Relaxed structures from a DFT study of these cases:
- NH3 adsorbed on a full inhibitor layer of butanethiol (bound by BuSH → C4H9S* + ½ H2; 5.7 per nm²) on bare Ru(0001)
- the reaction C4H9S* + NH3 → BuSH + NH2* at a full inhibitor layer of butanethiol (bound by BuSH → C4H9S* + ½ H2; 5.7 per nm²) on bare Ru(0001)

They can include metastable forms and reference structures, such as a clean host or a free molecule. Learned potentials proposed many of the starting structures, and made any amorphous part.

A slab (C36H84NRu100S9), relaxed in r2SCAN+rVV10 with the first 50 atoms held:
230
Lattice="13.485 0 0 -6.7425 11.6784 0 0 0 30" pbc="T T F"
Ru 0 1.557 6
Ru 2.697 1.557 6
Ru 5.394 1.557 6
Ru 8.091 1.557 6
Ru 10.788 1.557 6
Ru -1.349 3.893 6
Ru 1.348 3.893 6
Ru 4.045 3.893 6
Ru 6.742 3.893 6
Ru 9.439 3.893 6
Ru -2.697 6.229 6
Ru 0 6.229 6
Ru 2.697 6.229 6
Ru 5.394 6.229 6
Ru 8.091 6.229 6
Ru -4.046 8.564 6
Ru -1.349 8.564 6
Ru 1.348 8.564 6
Ru 4.045 8.564 6
Ru 6.742 8.564 6
Ru -5.394 10.9 6
Ru -2.697 10.9 6
Ru 0 10.9 6
Ru 2.697 10.9 6
Ru 5.394 10.9 6
Ru 1.348 0.779 8.126
Ru 4.045 0.779 8.126
Ru 6.742 0.779 8.126
Ru 9.439 0.779 8.126
Ru 12.136 0.779 8.126
Ru 0 3.114 8.126
Ru 2.697 3.114 8.126
Ru 5.394 3.114 8.126
Ru 8.091 3.114 8.126
Ru 10.788 3.114 8.126
Ru -1.349 5.45 8.126
Ru 1.348 5.45 8.126
Ru 4.045 5.45 8.126
Ru 6.742 5.45 8.126
Ru 9.439 5.45 8.126
Ru -2.697 7.786 8.126
Ru 0 7.786 8.126
Ru 2.697 7.786 8.126
Ru 5.394 7.786 8.126
Ru 8.091 7.786 8.126
Ru -4.046 10.121 8.126
Ru -1.349 10.121 8.126
Ru 1.348 10.121 8.126
Ru 4.045 10.121 8.126
Ru 6.742 10.121 8.126
Ru 2.69 1.576 10.238
Ru 5.385 1.569 10.235
Ru 10.786 1.557 10.241
Ru -1.355 3.889 10.242
Ru 6.722 3.902 10.241
Ru 9.447 3.889 10.245
Ru -2.696 6.234 10.237
Ru -0.005 6.222 10.234
Ru 5.396 6.237 10.245
Ru 8.089 6.234 10.23
Ru -4.055 8.571 10.24
Ru -1.345 8.559 10.244
Ru 1.355 8.557 10.248
Ru 4.048 8.568 10.235
Ru -2.707 10.901 10.228
Ru 0.004 10.905 10.246
Ru 2.701 10.896 10.234
Ru 0.002 1.557 10.259
Ru 8.075 1.557 10.264
Ru 1.355 3.884 10.251
Ru 4.063 3.879 10.281
Ru 2.695 6.228 10.26
Ru 6.74 8.566 10.266
Ru -5.393 10.903 10.255
Ru 5.395 10.903 10.255
Ru 1.346 0.788 12.331
Ru 4.029 0.764 12.263
Ru 6.768 0.759 12.322
Ru 9.439 0.766 12.296
Ru 12.135 0.779 12.306
Ru -0.012 3.134 12.325
Ru 8.105 3.113 12.286
Ru 10.76 3.09 12.32
Ru -1.34 5.43 12.3
Ru 4.021 5.438 12.313
Ru 9.463 5.439 12.284
Ru 1.344 5.472 12.292
Ru 6.756 5.473 12.286
Ru -2.68 7.765 12.301
Ru 0.009 7.794 12.31
Ru 2.702 7.776 12.325
Ru 5.421 7.781 12.341
Ru 8.089 7.775 12.319
Ru -4.025 10.125 12.316
Ru -1.343 10.114 12.294
Ru 1.342 10.132 12.313
Ru 4.046 10.114 12.312
Ru 6.741 10.17 12.336
Ru 2.66 3.138 12.354
Ru 5.395 3.113 12.574
S -4.053 8.546 14.049
S 4.016 8.584 14.044
S 0.006 9.309 14.04
S 5.24 1.315 14.064
S 6.833 4.161 14.141
S 10.422 1.659 14.179
S -0.231 4.588 14.151
S 3.391 4.384 14.286
S -5.935 11.356 14.301
N 9.608 5.419 14.445
H -3.034 5.913 14.716
H 9.623 4.465 14.785
H 8.79 5.901 14.794
H -0.202 1.663 15.232
H 1.753 5.974 15.255
H 8.41 1.175 15.412
H 6.466 6.189 15.377
H 3.403 1.843 15.463
H -2.08 3.812 15.496
C -0.114 0.639 15.595
C 9.253 1.834 15.631
H 8.863 2.854 15.635
C 2.642 5.448 15.609
H 12.364 0.226 15.682
C 4.325 1.291 15.664
C -1.106 4.24 15.74
C 6.376 5.14 15.677
H 7.799 8.912 15.716
H 4.071 0.236 15.803
H 5.316 4.926 15.834
H 3.433 6.184 15.789
C -4.694 8.465 15.789
C 3.813 8.997 15.845
H 3.267 9.946 15.848
C 0.076 9.013 15.851
H 5.791 9.772 15.928
H 8.675 7.404 16.032
H 1.002 8.461 16.023
H -1.704 6.284 16.103
H -0.769 8.356 16.076
H -0.527 3.458 16.233
H 3.183 8.219 16.283
H -0.909 10.842 16.292
H 0.841 10.955 16.331
H 5.649 8.132 16.527
C 5.16 9.113 16.532
C -1.189 5.467 16.623
H -3.829 10.23 16.638
C -0.006 10.319 16.616
H 5.196 2.947 16.673
H 1.489 4.009 16.716
H 8.273 4.969 16.711
H 1.652 0.979 16.775
H 6.132 1.47 16.819
C 5.11 1.867 16.819
H -0.177 5.838 16.81
H -2.818 8.798 16.804
C -3.854 9.155 16.843
C 0.655 0.542 16.904
H 10.315 0.458 16.88
C 9.953 1.492 16.929
C 2.383 4.627 16.858
C 7.204 4.807 16.9
H 10.844 2.118 17.041
H 3.212 3.924 17.005
H 7.098 3.747 17.145
H -5.923 11.163 17.143
H 10.549 4.931 17.764
H 6.909 6.715 17.837
H -0.129 2.289 17.896
H 1.513 6.282 17.937
C -1.884 5.181 17.951
C 5.06 9.644 17.965
H 4.391 10.51 17.972
H 12.402 0.844 18.131
H 8.18 1.016 18.055
C -0.056 1.212 18.078
H 3.404 1.92 18.123
C 2.248 5.487 18.111
C 6.788 5.657 18.097
C -0.034 10.13 18.131
C 4.444 1.578 18.159
C 9.058 1.665 18.153
H 8.678 2.691 18.175
C -4.451 8.89 18.227
H 7.969 9.151 18.203
H 4.402 0.494 18.309
H 5.717 5.513 18.285
H 3.203 5.996 18.288
H 1.444 8.551 18.312
H 6.037 10.028 18.271
H -1.441 4.288 18.408
H -4.415 7.814 18.43
H -0.872 9.476 18.394
H 2.112 10.178 18.407
H -2.185 7.264 18.455
H -0.243 11.097 18.603
H 3.643 8.165 18.699
C 1.258 9.558 18.692
C -1.78 6.358 18.911
C 4.591 8.62 18.989
H 5.323 7.817 19.1
H 5.167 3.329 19.208
H 0.892 4.188 19.195
H 8.659 5.482 19.179
H -0.735 6.557 19.165
H -3.813 10.728 19.177
C 5.163 2.242 19.324
C 1.856 4.683 19.342
C 0.631 0.968 19.415
H 1.663 1.327 19.405
H 6.206 1.916 19.38
C 7.588 5.344 19.353
H -2.72 9.372 19.449
C -3.771 9.652 19.354
H 10.162 0.346 19.486
C 9.78 1.371 19.461
H 10.633 2.042 19.593
H 2.594 3.904 19.551
H 7.438 4.308 19.669
H -6.086 11.579 19.651
H -2.324 6.181 19.841
H 1.235 9.499 19.783
H 4.447 9.079 19.969
H 0.111 1.477 20.23
H 1.777 5.314 20.23
H 7.301 5.992 20.184
H 9.118 1.498 20.321
H 4.688 2.009 20.28
H -4.254 9.453 20.314

A slab (C36H84NRu100S9), relaxed in r2SCAN+rVV10 with the first 50 atoms held:
230
Lattice="13.485 0 0 -6.7425 11.6784 0 0 0 30" pbc="T T F"
Ru 0 1.557 6
Ru 2.697 1.557 6
Ru 5.394 1.557 6
Ru 8.091 1.557 6
Ru 10.788 1.557 6
Ru -1.349 3.893 6
Ru 1.348 3.893 6
Ru 4.045 3.893 6
Ru 6.742 3.893 6
Ru 9.439 3.893 6
Ru -2.697 6.229 6
Ru 0 6.229 6
Ru 2.697 6.229 6
Ru 5.394 6.229 6
Ru 8.091 6.229 6
Ru -4.046 8.564 6
Ru -1.349 8.564 6
Ru 1.348 8.564 6
Ru 4.045 8.564 6
Ru 6.742 8.564 6
Ru -5.394 10.9 6
Ru -2.697 10.9 6
Ru 0 10.9 6
Ru 2.697 10.9 6
Ru 5.394 10.9 6
Ru 1.348 0.779 8.126
Ru 4.045 0.779 8.126
Ru 6.742 0.779 8.126
Ru 9.439 0.779 8.126
Ru 12.136 0.779 8.126
Ru 0 3.114 8.126
Ru 2.697 3.114 8.126
Ru 5.394 3.114 8.126
Ru 8.091 3.114 8.126
Ru 10.788 3.114 8.126
Ru -1.349 5.45 8.126
Ru 1.348 5.45 8.126
Ru 4.045 5.45 8.126
Ru 6.742 5.45 8.126
Ru 9.439 5.45 8.126
Ru -2.697 7.786 8.126
Ru 0 7.786 8.126
Ru 2.697 7.786 8.126
Ru 5.394 7.786 8.126
Ru 8.091 7.786 8.126
Ru -4.046 10.121 8.126
Ru -1.349 10.121 8.126
Ru 1.348 10.121 8.126
Ru 4.045 10.121 8.126
Ru 6.742 10.121 8.126
Ru 2.692 1.577 10.236
Ru 5.388 1.568 10.238
Ru 10.787 1.556 10.242
Ru -1.356 3.887 10.236
Ru 1.356 3.886 10.249
Ru 6.721 3.899 10.244
Ru 9.445 3.892 10.241
Ru -2.704 6.236 10.236
Ru -0.003 6.224 10.23
Ru 5.394 6.233 10.246
Ru 8.086 6.233 10.231
Ru -4.055 8.573 10.242
Ru -1.347 8.558 10.245
Ru 1.356 8.555 10.248
Ru 4.049 8.567 10.236
Ru -2.708 10.901 10.229
Ru 0.006 10.905 10.245
Ru 2.702 10.9 10.236
Ru 0.001 1.555 10.256
Ru 8.079 1.556 10.265
Ru 4.062 3.879 10.285
Ru 2.696 6.228 10.264
Ru 6.742 8.568 10.267
Ru -5.393 10.903 10.253
Ru 5.393 10.901 10.261
Ru 1.354 0.784 12.316
Ru 4.035 0.767 12.264
Ru 6.776 0.757 12.324
Ru 9.451 0.771 12.302
Ru 12.136 0.785 12.316
Ru -0.002 3.135 12.313
Ru 8.107 3.115 12.284
Ru 10.762 3.1 12.314
Ru -1.36 5.438 12.284
Ru 4.019 5.424 12.329
Ru 9.459 5.436 12.287
Ru 1.329 5.464 12.302
Ru 6.754 5.461 12.287
Ru -2.682 7.767 12.301
Ru 0.009 7.797 12.308
Ru 2.703 7.772 12.325
Ru 5.426 7.775 12.332
Ru 8.084 7.77 12.319
Ru -4.029 10.119 12.323
Ru -1.341 10.113 12.294
Ru 1.346 10.132 12.311
Ru 4.044 10.116 12.317
Ru 6.744 10.171 12.339
Ru 2.666 3.136 12.36
Ru 5.405 3.115 12.588
S 4.062 8.556 14.021
S 0.013 9.307 14.035
S 5.267 1.297 14.06
S -0.192 4.642 14.081
S -4.068 8.519 14.057
S 10.521 1.659 14.166
S 6.851 4.171 14.173
S 3.419 4.336 14.33
S -5.822 11.373 14.305
N 9.677 5.375 14.454
H -2.978 5.916 14.672
H 9.784 4.416 14.772
H 8.862 5.797 14.88
H 0.628 1.82 15.326
H 8.407 2.099 15.27
H 1.595 5.65 15.342
H 6.567 6.31 15.255
H 3.403 1.626 15.485
H 3.184 6.377 15.506
C 0.262 0.834 15.614
H 12.655 0.853 15.578
C 9.324 1.603 15.601
C 6.394 5.291 15.614
C 2.634 5.441 15.6
H 4.272 10.869 15.627
H 9.106 0.539 15.714
C 4.386 1.189 15.678
H -1.411 3.405 15.715
H 5.315 5.153 15.709
H 4.268 0.112 15.837
C -0.649 4.182 15.808
C -4.712 8.47 15.8
H 7.888 9.111 15.762
C 4.02 8.765 15.862
C 0.053 9.038 15.851
H 8.447 7.443 15.985
H 0.765 8.225 16.02
H 5.736 10.016 16.043
H -0.948 8.682 16.107
H 2.963 8.724 16.141
H -0.074 11.159 16.075
H 0.252 3.719 16.214
H 4.531 7.895 16.282
C 4.666 10.072 16.267
H -2.066 5.712 16.373
H 1.484 10.491 16.503
H 5.188 2.938 16.578
H -0.394 6.17 16.6
H -3.4 9.946 16.636
C 0.406 10.319 16.588
C -1.092 5.33 16.693
C 5.112 1.872 16.812
H 9.963 3.285 16.788
H 8.198 5.141 16.812
H -2.842 8.287 16.848
H 1.878 0.283 16.925
H 6.136 1.49 16.888
C 9.882 2.193 16.879
C 7.114 4.995 16.914
C -3.733 8.926 16.862
C 0.79 0.406 16.973
H 10.9 1.821 17.045
C 2.781 4.859 16.994
H 2.193 3.937 17.08
H 6.978 3.946 17.19
H 3.821 4.559 17.169
H -6.356 11.098 17.227
H 6.722 6.943 17.74
C 4.436 10.418 17.737
H 8.004 2.219 17.93
H 0.963 2.336 17.912
H 1.321 6.146 17.909
H 3.363 10.561 17.902
H 4.903 11.386 17.946
C 6.597 5.895 18.036
H 2.953 6.762 17.976
C 0.446 1.387 18.092
H -0.623 1.624 18.062
C 4.388 1.682 18.141
C 9.022 1.852 18.093
H 3.371 2.079 18.054
H 5.516 5.745 18.149
C 2.359 5.846 18.078
H -1.101 10.142 18.098
C -0.018 10.298 18.054
H 8.942 0.763 18.172
H -1.813 3.986 18.207
C -1.196 4.887 18.151
C -4.375 8.872 18.247
H -5.29 9.473 18.233
H 4.284 0.61 18.341
H -0.204 4.594 18.514
H 8.794 7.844 18.45
H 0.516 8.233 18.465
H 0.166 11.284 18.494
H 4.443 8.424 18.616
H 6.027 9.189 18.557
H -2.773 6.267 18.694
C 4.963 9.379 18.72
C 0.685 9.228 18.88
H 1.766 9.389 18.9
C -1.781 5.969 19.045
H -1.152 6.862 19.042
H 5.219 3.428 19.11
H -3.191 10.404 19.221
C 5.106 2.357 19.3
H 8.375 5.79 19.276
H 6.106 1.939 19.441
C 9.574 2.422 19.392
H 9.629 3.513 19.351
C 7.295 5.643 19.365
H -2.554 8.771 19.427
C -3.473 9.359 19.371
H 1.886 0.628 19.525
C 0.818 0.851 19.468
C 2.513 5.286 19.485
H 10.582 2.046 19.588
H 1.959 4.349 19.598
H 7.135 4.618 19.706
H 3.561 5.072 19.711
H -6.465 11.603 19.683
H 4.838 9.711 19.753
H 0.33 9.222 19.913
H -1.879 5.633 20.08
H 6.931 6.319 20.143
H 4.558 2.243 20.238
H 8.947 2.155 20.246
H 2.145 5.985 20.239
H 0.582 1.567 20.258
H -3.976 9.288 20.338

A slab (C36H81Ru100S9), relaxed in r2SCAN+rVV10 with the first 50 atoms held:
226
Lattice="13.485 0 0 -6.7425 11.6784 0 0 0 30" pbc="T T F"
Ru 0 1.557 6
Ru 2.697 1.557 6
Ru 5.394 1.557 6
Ru 8.091 1.557 6
Ru 10.788 1.557 6
Ru -1.349 3.893 6
Ru 1.348 3.893 6
Ru 4.045 3.893 6
Ru 6.742 3.893 6
Ru 9.439 3.893 6
Ru -2.697 6.229 6
Ru 0 6.229 6
Ru 2.697 6.229 6
Ru 5.394 6.229 6
Ru 8.091 6.229 6
Ru -4.046 8.564 6
Ru -1.349 8.564 6
Ru 1.348 8.564 6
Ru 4.045 8.564 6
Ru 6.742 8.564 6
Ru -5.394 10.9 6
Ru -2.697 10.9 6
Ru 0 10.9 6
Ru 2.697 10.9 6
Ru 5.394 10.9 6
Ru 1.348 0.779 8.126
Ru 4.045 0.779 8.126
Ru 6.742 0.779 8.126
Ru 9.439 0.779 8.126
Ru 12.136 0.779 8.126
Ru 0 3.114 8.126
Ru 2.697 3.114 8.126
Ru 5.394 3.114 8.126
Ru 8.091 3.114 8.126
Ru 10.788 3.114 8.126
Ru -1.349 5.45 8.126
Ru 1.348 5.45 8.126
Ru 4.045 5.45 8.126
Ru 6.742 5.45 8.126
Ru 9.439 5.45 8.126
Ru -2.697 7.786 8.126
Ru 0 7.786 8.126
Ru 2.697 7.786 8.126
Ru 5.394 7.786 8.126
Ru 8.091 7.786 8.126
Ru -4.046 10.121 8.126
Ru -1.349 10.121 8.126
Ru 1.348 10.121 8.126
Ru 4.045 10.121 8.126
Ru 6.742 10.121 8.126
Ru 2.693 1.568 10.241
Ru 5.39 1.554 10.239
Ru 8.083 1.554 10.242
Ru 10.784 1.556 10.24
Ru 1.353 3.884 10.248
Ru 6.736 3.899 10.247
Ru -2.698 6.233 10.234
Ru -0.009 6.221 10.233
Ru 8.09 6.23 10.239
Ru -4.049 8.569 10.242
Ru -1.346 8.558 10.243
Ru 1.355 8.553 10.25
Ru 4.051 8.564 10.235
Ru -2.706 10.902 10.237
Ru 0.003 10.905 10.247
Ru 2.7 10.901 10.242
Ru 0.009 1.556 10.25
Ru -1.36 3.892 10.256
Ru 4.042 3.893 10.251
Ru 9.444 3.893 10.258
Ru 2.696 6.231 10.258
Ru 5.399 6.243 10.251
Ru 6.737 8.576 10.274
Ru -5.393 10.901 10.26
Ru 5.4 10.902 10.257
Ru 1.363 0.781 12.316
Ru 4.061 0.78 12.29
Ru 6.766 0.774 12.323
Ru 9.416 0.767 12.299
Ru 12.119 0.782 12.318
Ru -0.008 3.141 12.32
Ru 2.68 3.146 12.343
Ru 5.394 3.093 12.31
Ru 10.778 3.112 12.323
Ru 8.07 3.156 12.303
Ru -1.338 5.433 12.314
Ru 4.046 5.419 12.31
Ru 9.408 5.436 12.323
Ru 1.339 5.474 12.287
Ru 6.753 5.466 12.277
Ru -2.673 7.743 12.309
Ru 0.007 7.789 12.316
Ru 2.706 7.769 12.325
Ru 5.429 7.772 12.345
Ru 8.093 7.777 12.312
Ru -4.021 10.118 12.332
Ru -1.336 10.114 12.301
Ru 1.345 10.126 12.315
Ru 4.049 10.113 12.316
Ru 6.754 10.182 12.357
S -4.023 8.474 14.026
S 4.031 8.565 14.029
S 0.002 9.307 14.041
S 5.361 1.514 14.075
S 10.677 1.481 14.057
S -0.248 4.567 14.173
S 3.523 4.304 14.287
S 8.441 4.457 14.265
S -5.697 11.344 14.316
H 6.099 4.68 14.909
H 6.905 6.259 14.923
H 1.966 6.029 15.117
H 11.139 4.04 15.221
C 7.01 5.207 15.207
H 0.942 1.841 15.304
H 12.851 1.072 15.357
H 3.42 1.676 15.422
C 0.425 0.907 15.544
C 4.396 1.23 15.631
C -1.358 4.272 15.622
C 2.749 5.404 15.55
H 3.078 11.614 15.636
H 4.267 0.145 15.692
C -4.65 8.188 15.733
H 7.77 8.424 15.666
C 10.255 0.926 15.782
H 3.594 6.043 15.821
C 3.759 8.86 15.828
H 8.953 7.112 15.886
C -0.025 9.039 15.857
H 2.858 9.48 15.86
H 5.211 10.419 15.871
H -1.829 6.325 15.994
H 8.34 1.852 16.101
H -0.961 3.39 16.135
H 0.759 8.307 16.068
H -0.995 8.576 16.059
H -0.475 11.105 16.112
H 11.206 0.817 16.307
H 3.531 7.897 16.286
H 9.705 2.876 16.497
H 1.317 4.144 16.523
C -1.394 5.477 16.538
H 5.806 8.889 16.47
C 4.935 9.555 16.482
H 1.18 10.699 16.487
C 9.337 1.848 16.557
H -4.009 10.058 16.56
C 0.147 10.351 16.6
H 5.124 2.906 16.743
C 7.241 5.05 16.699
C 2.271 4.626 16.759
H -0.374 5.77 16.811
C -3.978 8.996 16.822
C 5.024 1.823 16.875
H 7.356 3.989 16.936
H -2.922 8.716 16.901
C 0.722 0.453 16.96
H 6.036 1.429 17.02
H 2.979 3.819 16.98
H 8.181 5.532 16.992
H 1.805 0.351 17.083
H 7.05 11.132 17.127
H 5.917 6.673 17.197
H 5.175 5.09 17.283
H 10.231 5.066 17.534
C 6.095 5.639 17.516
H 1.527 6.394 17.743
H 0.582 2.424 17.796
C -2.2 5.194 17.804
H 12.581 1.508 17.901
H 3.138 1.856 17.895
C 4.612 9.978 17.916
H 3.652 10.504 17.918
C 0.185 1.426 18.006
C 9.273 1.417 18.024
C 2.133 5.515 17.993
H 7.747 9.042 18.048
H 8.824 0.42 18.095
C 4.159 1.516 18.097
C -0.217 10.257 18.081
H 4.097 0.428 18.219
H -1.88 4.235 18.233
C -4.685 8.757 18.156
H -1.277 9.991 18.168
H 3.125 5.901 18.257
H 5.351 10.711 18.253
H 10.295 1.313 18.408
H -2.29 7.27 18.414
H 8.802 7.682 18.371
H 0.476 8.24 18.491
H -0.117 11.252 18.53
H 7.472 2.492 18.565
H 3.846 8.061 18.616
C -2.053 6.295 18.845
H 1.694 9.486 18.762
C 8.503 2.387 18.906
H 8.957 3.381 18.886
C 4.572 8.823 18.908
C 0.629 9.257 18.857
H 0.513 4.454 18.968
C 6.362 5.596 19.015
H 5.549 8.338 18.976
H -4.063 10.59 19.125
C 1.529 4.791 19.187
H -1.026 6.344 19.217
H 4.703 3.242 19.286
H 6.588 4.581 19.345
H 7.218 6.223 19.278
C -4.068 9.516 19.32
C 0.533 1.033 19.435
C 4.651 2.155 19.386
H 2.119 3.907 19.447
H -3.035 9.204 19.496
H 1.616 1.021 19.584
H 5.502 5.95 19.59
H 0.161 0.033 19.675
H 5.648 1.798 19.656
H -2.713 6.14 19.702
H 8.478 2.048 19.945
H 4.301 9.169 19.908
H 0.379 9.263 19.92
H 1.486 5.435 20.069
H 0.107 1.732 20.157
H 3.983 1.929 20.221
H -4.626 9.35 20.244

A slab (C32H74NRu100S8), relaxed in r2SCAN+rVV10 with the first 50 atoms held:
215
Lattice="13.485 0 0 -6.7425 11.6784 0 0 0 30" pbc="T T F"
Ru 0 1.557 6
Ru 2.697 1.557 6
Ru 5.394 1.557 6
Ru 8.091 1.557 6
Ru 10.788 1.557 6
Ru -1.349 3.893 6
Ru 1.348 3.893 6
Ru 4.045 3.893 6
Ru 6.742 3.893 6
Ru 9.439 3.893 6
Ru -2.697 6.229 6
Ru 0 6.229 6
Ru 2.697 6.229 6
Ru 5.394 6.229 6
Ru 8.091 6.229 6
Ru -4.046 8.564 6
Ru -1.349 8.564 6
Ru 1.348 8.564 6
Ru 4.045 8.564 6
Ru 6.742 8.564 6
Ru -5.394 10.9 6
Ru -2.697 10.9 6
Ru 0 10.9 6
Ru 2.697 10.9 6
Ru 5.394 10.9 6
Ru 1.348 0.779 8.126
Ru 4.045 0.779 8.126
Ru 6.742 0.779 8.126
Ru 9.439 0.779 8.126
Ru 12.136 0.779 8.126
Ru 0 3.114 8.126
Ru 2.697 3.114 8.126
Ru 5.394 3.114 8.126
Ru 8.091 3.114 8.126
Ru 10.788 3.114 8.126
Ru -1.349 5.45 8.126
Ru 1.348 5.45 8.126
Ru 4.045 5.45 8.126
Ru 6.742 5.45 8.126
Ru 9.439 5.45 8.126
Ru -2.697 7.786 8.126
Ru 0 7.786 8.126
Ru 2.697 7.786 8.126
Ru 5.394 7.786 8.126
Ru 8.091 7.786 8.126
Ru -4.046 10.121 8.126
Ru -1.349 10.121 8.126
Ru 1.348 10.121 8.126
Ru 4.045 10.121 8.126
Ru 6.742 10.121 8.126
Ru 0.013 1.547 10.234
Ru 8.087 1.54 10.242
Ru 10.783 1.548 10.237
Ru 2.697 1.56 10.232
Ru 5.386 1.553 10.246
Ru 1.357 3.882 10.243
Ru 4.045 3.895 10.23
Ru 6.738 3.887 10.243
Ru -2.696 6.236 10.238
Ru -0.008 6.219 10.231
Ru 8.095 6.231 10.238
Ru 1.348 8.545 10.237
Ru -4.048 8.57 10.245
Ru -1.352 8.559 10.246
Ru 4.046 8.565 10.235
Ru -2.707 10.908 10.244
Ru -0.008 10.914 10.242
Ru -1.359 3.887 10.252
Ru 9.447 3.878 10.257
Ru 2.697 6.228 10.257
Ru 5.399 6.236 10.262
Ru 6.741 8.57 10.276
Ru -5.392 10.894 10.26
Ru 2.704 10.921 10.283
Ru 5.393 10.896 10.258
Ru 1.357 0.771 12.311
Ru 4.06 0.752 12.277
Ru 6.76 0.805 12.323
Ru 12.124 0.772 12.292
Ru 0.018 3.128 12.301
Ru 2.697 3.085 12.308
Ru 5.411 3.092 12.319
Ru 10.792 3.123 12.317
Ru 8.075 3.168 12.288
Ru -1.34 5.42 12.316
Ru 4.048 5.445 12.315
Ru 9.43 5.426 12.32
Ru 1.339 5.471 12.31
Ru 6.766 5.483 12.273
Ru -2.675 7.743 12.314
Ru 0 7.796 12.309
Ru 2.706 7.765 12.312
Ru 8.077 7.759 12.327
Ru -4.018 10.118 12.344
Ru -1.34 10.139 12.322
Ru 1.34 10.089 12.276
Ru 4.055 10.113 12.334
Ru 5.424 7.763 12.352
Ru 6.755 10.174 12.352
Ru 9.36 0.759 12.529
N 7.874 0.788 14.049
S 4.017 3.871 14.003
S -4.043 8.474 14.033
S 4.021 8.509 14.032
S 10.906 1.366 14.13
S -0.088 4.622 14.088
S -0.021 9.305 14.051
S 8.753 4.254 14.274
S -5.671 11.379 14.344
H 7.907 1.635 14.608
H 1.061 11.648 14.644
H 7.17 5.89 15.19
H -0.411 1.383 15.31
H 6.556 4.233 15.264
H 3.297 11.138 15.308
H 1.29 1.802 15.43
C 7.437 4.857 15.433
H -1.571 3.495 15.55
C 10.65 0.301 15.642
C 0.571 0.99 15.578
H 7.715 8.68 15.622
C -0.772 4.216 15.748
C -4.754 8.289 15.725
H 3.797 1.649 15.837
C 3.749 3.795 15.824
H 3.181 7.213 15.831
C 3.675 8.188 15.819
C -0.148 8.886 15.834
H 8.682 7.211 15.888
H 4.897 11.598 15.905
H 2.671 3.929 15.963
H -2.102 5.881 15.955
H 0.621 8.13 16.005
H -1.131 8.423 15.95
H 2.956 8.954 16.127
H 5.333 2.406 16.202
H 0.036 3.713 16.283
H 4.27 4.657 16.251
H 5.589 7.401 16.326
C 4.254 2.482 16.387
H 5.483 9.147 16.436
H -0.686 10.881 16.394
H 8.985 1.34 16.517
C -1.282 5.414 16.515
H -0.488 6.164 16.604
H -3.837 10.034 16.577
H 1.027 10.52 16.572
C 4.94 8.22 16.654
C 0.02 10.108 16.719
C 10.015 1.073 16.78
C -4.003 8.984 16.841
H 10.542 2.024 16.924
C 7.968 4.703 16.85
C 0.623 0.452 16.996
H 8.258 3.656 17.01
H 8.891 5.286 16.963
H -3.017 8.525 16.972
H 6.756 11.22 17.068
H 1.648 0.146 17.234
H -0.899 1.732 17.819
H 10.961 4.231 17.817
H 6.04 4.544 17.766
H 6.694 6.17 17.759
H 4.336 0.207 17.93
C 3.972 2.342 17.88
H 0.716 2.383 17.944
C -1.744 4.996 17.911
C 6.961 5.12 17.911
H 2.752 11.013 17.934
C 0.139 1.456 18.037
H 2.889 2.293 18.04
H 7.726 9.395 18.003
C 10.015 0.286 18.086
H 2.883 6.886 18.133
C -4.803 8.878 18.139
H -3.14 6.615 18.249
C 4.675 8.126 18.159
C -0.194 9.802 18.202
H 4.384 5.978 18.283
H 0.617 7.781 18.273
H 8.428 7.826 18.319
H 11.046 0.027 18.352
H 5.732 1.187 18.367
H 4.319 3.236 18.41
H -0.909 4.519 18.437
H -1.232 9.486 18.353
C 4.646 1.11 18.464
H 4.151 9.032 18.483
C 3.878 6.897 18.582
H 1.796 9.042 18.614
C -2.269 6.165 18.73
H 5.638 8.131 18.681
H -1.51 6.945 18.832
C 0.753 8.749 18.76
H -0.076 10.73 18.77
H 8.32 1.296 18.979
C 9.36 1.057 19.223
H -3.802 10.486 19.194
C 7.472 4.921 19.331
H 9.88 2.001 19.405
C -4.082 9.443 19.354
C 0.255 0.926 19.459
H 4.411 0.973 19.521
H 7.726 3.874 19.512
H 8.373 5.513 19.508
H -3.167 8.883 19.563
H 6.434 11.675 19.578
H 1.296 0.709 19.709
H -2.567 5.856 19.735
H 3.748 6.869 19.666
H 0.598 8.601 19.83
H 6.725 5.219 20.07
H 9.362 0.487 20.154
H -0.124 1.643 20.189
H -4.71 9.399 20.246
